Relaxed structures: TiAl(101) on ZrO2(001) (baddeleyite structure)

The metal film is strained to fit the substrate, and the learned potential PET-MAD placed it. DFT then relaxed the substrate's upper half and the film's two nearest planes, with the rest of the film rigid.

The substrate's slab alone (64 O and 32 Zr atoms), relaxed in r2SCAN+rVV10:
96
Lattice="0 5.2324 0 -20.5226 0 0 0 0 29.4572" pbc="T T F"
O -19.021 1.522 5.5
O -13.89 1.522 5.5
O -8.759 1.522 5.5
O -3.629 1.522 5.5
O -16.692 4.196 5.853
O -11.561 4.196 5.853
O -6.431 4.196 5.853
O -1.3 4.196 5.853
Zr -20.243 0.241 6.417
Zr -15.112 0.241 6.417
Zr -9.981 0.241 6.417
Zr -4.851 0.241 6.417
Zr -17.866 2.785 6.655
Zr -12.736 2.785 6.655
Zr -7.605 2.785 6.655
Zr -2.474 2.785 6.655
O -16.357 1.551 7.164
O -11.226 1.551 7.164
O -6.096 1.551 7.164
O -0.965 1.551 7.164
O -19.45 3.913 7.59
O -14.319 3.913 7.59
O -9.188 3.913 7.59
O -4.058 3.913 7.59
O -19.092 1.223 8.071
O -13.962 1.223 8.071
O -8.831 1.223 8.071
O -3.7 1.223 8.071
O -17.11 3.55 8.598
O -11.979 3.55 8.598
O -6.849 3.55 8.598
O -1.718 3.55 8.598
Zr -15.437 2.394 9.004
Zr -10.307 2.394 9.004
Zr -5.176 2.394 9.004
Zr -0.045 2.394 9.004
Zr -18.309 4.996 9.369
Zr -13.178 4.996 9.369
Zr -8.047 4.996 9.369
Zr -2.917 4.996 9.369
O -16.651 0.945 9.763
O -11.52 0.945 9.763
O -6.389 0.945 9.763
O -1.259 0.945 9.763
O -19.899 3.881 10.402
O -14.768 3.881 10.402
O -9.638 3.881 10.402
O -4.507 3.881 10.402
O -9.146 1.329 10.646
O -4.037 1.363 10.63
O -19.483 1.342 10.709
O -14.299 1.296 10.722
O -12.318 4.078 11.223
O -17.489 4.239 11.196
O -7.223 4.17 11.212
O -2.131 4.289 11.289
Zr -5.612 0.147 11.644
Zr -10.681 0.167 11.622
Zr -15.865 0.176 11.676
Zr -0.55 0.333 11.693
Zr -18.739 2.87 12.013
Zr -3.457 2.884 12.043
Zr -13.521 2.728 12.068
Zr -8.493 2.841 12.114
O -17.209 1.558 12.457
O -12.217 1.165 12.688
O -7.06 1.295 12.701
O -1.904 1.584 12.75
O -15.073 3.811 12.906
O -20.207 4.173 12.927
O -4.979 3.841 12.962
O -9.833 4.134 12.971
O -4.49 1.26 13.09
O -9.754 1.464 13.139
O -19.88 1.554 13.398
O -14.906 1.114 13.464
O -17.795 3.765 13.802
O -12.658 3.4 13.998
O -7.579 3.553 14.025
O -2.474 3.933 14.097
Zr -8.541 0.159 14.336
Zr -16.35 2.41 14.334
Zr -5.953 2.218 14.354
Zr -0.735 2.929 14.432
Zr -18.943 0.014 14.515
Zr -3.038 0.663 14.528
Zr -11.427 1.738 14.52
Zr -14.046 4.745 14.596
O -7.1 1.009 15.349
O -17.511 1.132 15.305
O -1.444 1.383 15.414
O -10.05 0.628 15.503
O -12.841 0.813 15.468
O -4.388 1.644 15.542
O -15.298 3.601 15.558
O -20.125 4.089 15.572

The substrate's slab alone (64 O and 32 Zr atoms), relaxed in r2SCAN+rVV10:
96
Lattice="0 5.2324 0 -20.5226 0 0 0 0 29.4572" pbc="T T F"
O -19.021 1.522 5.5
O -13.89 1.522 5.5
O -8.759 1.522 5.5
O -3.629 1.522 5.5
O -16.692 4.196 5.853
O -11.561 4.196 5.853
O -6.431 4.196 5.853
O -1.3 4.196 5.853
Zr -20.243 0.241 6.417
Zr -15.112 0.241 6.417
Zr -9.981 0.241 6.417
Zr -4.851 0.241 6.417
Zr -17.866 2.785 6.655
Zr -12.736 2.785 6.655
Zr -7.605 2.785 6.655
Zr -2.474 2.785 6.655
O -16.357 1.551 7.164
O -11.226 1.551 7.164
O -6.096 1.551 7.164
O -0.965 1.551 7.164
O -19.45 3.913 7.59
O -14.319 3.913 7.59
O -9.188 3.913 7.59
O -4.058 3.913 7.59
O -19.092 1.223 8.071
O -13.962 1.223 8.071
O -8.831 1.223 8.071
O -3.7 1.223 8.071
O -17.11 3.55 8.598
O -11.979 3.55 8.598
O -6.849 3.55 8.598
O -1.718 3.55 8.598
Zr -15.437 2.394 9.004
Zr -10.307 2.394 9.004
Zr -5.176 2.394 9.004
Zr -0.045 2.394 9.004
Zr -18.309 4.996 9.369
Zr -13.178 4.996 9.369
Zr -8.047 4.996 9.369
Zr -2.917 4.996 9.369
O -16.651 0.945 9.763
O -11.52 0.945 9.763
O -6.389 0.945 9.763
O -1.259 0.945 9.763
O -19.899 3.881 10.402
O -14.768 3.881 10.402
O -9.638 3.881 10.402
O -4.507 3.881 10.402
O -19.446 1.329 10.714
O -14.316 1.329 10.714
O -9.185 1.329 10.714
O -4.054 1.329 10.714
O -17.521 4.274 11.239
O -12.39 4.274 11.239
O -7.26 4.274 11.239
O -2.129 4.274 11.239
Zr -15.883 0.237 11.675
Zr -10.753 0.237 11.675
Zr -5.622 0.237 11.675
Zr -0.492 0.237 11.675
Zr -18.745 2.849 12.033
Zr -13.614 2.849 12.033
Zr -8.484 2.849 12.033
Zr -3.353 2.849 12.033
O -17.086 1.673 12.448
O -11.955 1.673 12.448
O -6.824 1.673 12.448
O -1.694 1.673 12.448
O -20.217 4.016 12.957
O -15.086 4.016 12.957
O -9.956 4.016 12.957
O -4.825 4.016 12.957
O -19.876 1.33 13.477
O -14.745 1.33 13.477
O -9.615 1.33 13.477
O -4.484 1.33 13.477
O -17.817 3.705 13.861
O -12.686 3.705 13.861
O -7.555 3.705 13.861
O -2.425 3.705 13.861
Zr -16.323 2.454 14.392
Zr -11.193 2.454 14.392
Zr -6.062 2.454 14.392
Zr -0.931 2.454 14.392
Zr -19.07 5.005 14.624
Zr -13.939 5.005 14.624
Zr -8.808 5.005 14.624
Zr -3.678 5.005 14.624
O -17.501 1.054 15.202
O -12.371 1.054 15.202
O -7.24 1.054 15.202
O -2.11 1.054 15.202
O -20.297 3.724 15.535
O -15.166 3.724 15.535
O -10.035 3.724 15.535
O -4.905 3.724 15.535

The strained film alone (28 Al and 28 Ti atoms), relaxed in r2SCAN+rVV10:
56
Lattice="0 5.2324 0 -20.5226 0 0 0 0 29.4572" pbc="T T F"
Al -19.145 0.152 17.565
Al -16.214 0.152 17.565
Al -13.282 0.152 17.565
Al -10.35 0.152 17.565
Al -7.418 0.152 17.565
Al -4.486 0.152 17.565
Al -1.555 0.152 17.565
Ti -17.68 2.731 17.671
Ti -14.748 2.731 17.671
Ti -11.816 2.731 17.671
Ti -8.884 2.731 17.671
Ti -5.952 2.731 17.671
Ti -3.02 2.731 17.671
Ti -0.089 2.731 17.671
Al -19.145 1.733 19.848
Al -16.213 1.733 19.848
Al -13.281 1.733 19.848
Al -10.35 1.733 19.848
Al -7.418 1.733 19.848
Al -4.486 1.733 19.848
Al -1.554 1.733 19.848
Ti -17.68 4.347 19.852
Ti -14.748 4.347 19.852
Ti -11.816 4.347 19.852
Ti -8.884 4.347 19.852
Ti -5.952 4.347 19.852
Ti -3.021 4.347 19.852
Ti -0.089 4.347 19.852
Ti -17.68 0.74 22.105
Ti -14.748 0.74 22.105
Ti -11.816 0.74 22.105
Ti -8.884 0.74 22.105
Ti -5.953 0.74 22.105
Ti -3.021 0.74 22.105
Ti -0.089 0.74 22.105
Al -19.146 3.356 22.105
Al -16.214 3.356 22.105
Al -13.282 3.356 22.105
Al -10.35 3.356 22.105
Al -7.418 3.356 22.105
Al -4.487 3.356 22.105
Al -1.555 3.356 22.105
Ti -17.68 2.434 24.413
Ti -14.748 2.434 24.413
Ti -11.816 2.434 24.413
Ti -8.884 2.434 24.413
Ti -5.953 2.434 24.413
Ti -3.021 2.434 24.413
Ti -0.089 2.434 24.413
Al -19.146 5.05 24.413
Al -16.214 5.05 24.413
Al -13.282 5.05 24.413
Al -10.35 5.05 24.413
Al -7.418 5.05 24.413
Al -4.487 5.05 24.413
Al -1.555 5.05 24.413
